Relaxed structures: I41/amd TiO2(112) on I-42m Cu2HgGeS4(001)

1 cell of TiO2(112) on 1 of Cu2HgGeS4(001), with [1-10] along [100]; the film is strained by +2.6% and +0.6% in the plane and −1.8% along its normal. The learned potential PET-MAD placed the film on the substrate, for up to three pairs of terminations. DFT then relaxed up to 6 Å on each side of the interface, with the rest of the substrate held and the rest of the film rigid, and the same atoms of each slab alone.

The interface (10 Cu, 5 Ge, 5 Hg, 32 O, 20 S and 16 Ti atoms), relaxed in r2SCAN+rVV10:
88
Lattice="5.4911 0 0 0 5.4911 0 0 0 57.6" pbc="T T F"
Cu 0.001 2.759 6.807
S 3.838 1.435 6.938
S 1.667 4.066 6.937
Hg 5.489 0 8.273
Ge 2.746 2.746 8.402
S 1.494 1.497 9.795
S 4.003 3.991 9.796
Cu 0.002 2.743 10.981
Cu 2.748 5.487 10.97
S 4.255 1.236 12.171
S 1.236 4.255 12.171
Ge 0 0 13.586
Hg 2.746 2.746 13.586
S 1.236 1.236 15.001
S 4.255 4.255 15.001
Cu 2.746 0 16.196
Cu 0 2.746 16.196
S 3.981 1.51 17.391
S 1.51 3.981 17.391
Hg 0 0 18.806
Ge 2.746 2.746 18.806
S 1.51 1.51 20.221
S 3.981 3.981 20.221
Cu 2.746 0 21.416
Cu 0 2.746 21.416
S 4.255 1.236 22.611
S 1.236 4.255 22.611
Ge 0 0 24.026
Hg 2.746 2.746 24.026
S 1.236 1.236 25.44
S 4.255 4.255 25.44
Cu 5.484 2.74 26.639
Cu 2.749 0.003 26.655
S 4.014 1.49 27.845
S 1.488 3.986 27.815
Ge 2.736 2.732 29.21
Hg -0.001 5.45 29.387
S 1.607 1.457 30.655
S 3.756 4.088 30.67
Cu 0.052 2.935 31.054
O 4.912 0.922 32.944
O 0.611 3.675 32.947
Ti 0.498 2.12 33.938
Ti 5.008 4.889 33.919
O 0.725 0.23 34.921
O 4.774 2.962 34.912
O 2.088 2.299 35.12
O 3.423 5.046 35.118
Ti 2.153 0.639 36.164
Ti 3.36 3.385 36.16
O 3.463 1.62 37.098
O 2.045 4.362 37.093
O 0.742 0.963 37.496
O 4.776 3.705 37.486
Ti 4.841 1.973 38.438
Ti 0.668 4.715 38.432
O 4.793 0.231 39.382
O 0.702 2.986 39.398
O 3.46 2.286 39.781
O 2.066 5.025 39.768
Ti 3.413 0.544 40.722
Ti 2.096 3.293 40.729
O 2.048 1.551 41.673
O 3.447 4.306 41.688
O 4.812 0.854 42.059
O 0.715 3.606 42.072
Ti 0.668 1.864 43.013
Ti 4.841 4.613 43.02
O 0.702 0.135 43.979
O 4.793 2.871 43.963
O 2.066 2.174 44.349
O 3.46 4.926 44.362
Ti 2.096 0.442 45.31
Ti 3.413 3.183 45.304
O 3.481 1.464 46.248
O 2.026 4.206 46.241
O 0.724 0.803 46.635
O 4.793 3.546 46.63
Ti 4.925 1.797 47.579
Ti 0.585 4.541 47.577
O 4.801 0.118 48.589
O 0.711 2.865 48.59
O 3.529 2.223 48.836
O 1.986 4.969 48.832
Ti 3.196 0.337 49.803
Ti 2.316 3.083 49.804
O 2.162 1.564 50.785
O 3.35 4.309 50.785

The strained slab of I41/amd TiO2(112) alone (32 O and 16 Ti atoms), relaxed in r2SCAN+rVV10:
48
Lattice="5.4911 0 0 0 5.4911 0 0 0 32" pbc="T T F"
O 4.936 0.899 7.077
O 0.588 3.647 7.08
Ti 0.473 2.125 8.053
Ti 5.047 4.87 8.054
O 0.754 0.217 9.058
O 4.76 2.961 9.052
O 2.079 2.315 9.258
O 3.439 5.062 9.259
Ti 2.164 0.652 10.289
Ti 3.352 3.397 10.284
O 3.463 1.64 11.237
O 2.051 4.382 11.233
O 0.743 0.982 11.629
O 4.78 3.725 11.621
Ti 4.844 1.995 12.567
Ti 0.67 4.737 12.56
O 4.796 0.253 13.51
O 0.704 3.008 13.526
O 3.463 2.308 13.909
O 2.069 5.047 13.896
Ti 3.416 0.565 14.851
Ti 2.098 3.314 14.857
O 2.05 1.573 15.801
O 3.45 4.328 15.817
O 4.814 0.876 16.187
O 0.717 3.628 16.2
Ti 0.67 1.885 17.141
Ti 4.844 4.634 17.148
O 0.704 0.156 18.107
O 4.796 2.893 18.092
O 2.069 2.196 18.478
O 3.463 4.948 18.491
Ti 2.098 0.463 19.438
Ti 3.416 3.205 19.432
O 3.484 1.486 20.376
O 2.029 4.228 20.369
O 0.726 0.824 20.764
O 4.795 3.567 20.758
Ti 4.928 1.819 21.707
Ti 0.588 4.563 21.706
O 4.803 0.14 22.717
O 0.713 2.887 22.718
O 3.531 2.244 22.964
O 1.989 4.991 22.96
Ti 3.198 0.358 23.931
Ti 2.318 3.104 23.933
O 2.165 1.586 24.914
O 3.353 4.331 24.913
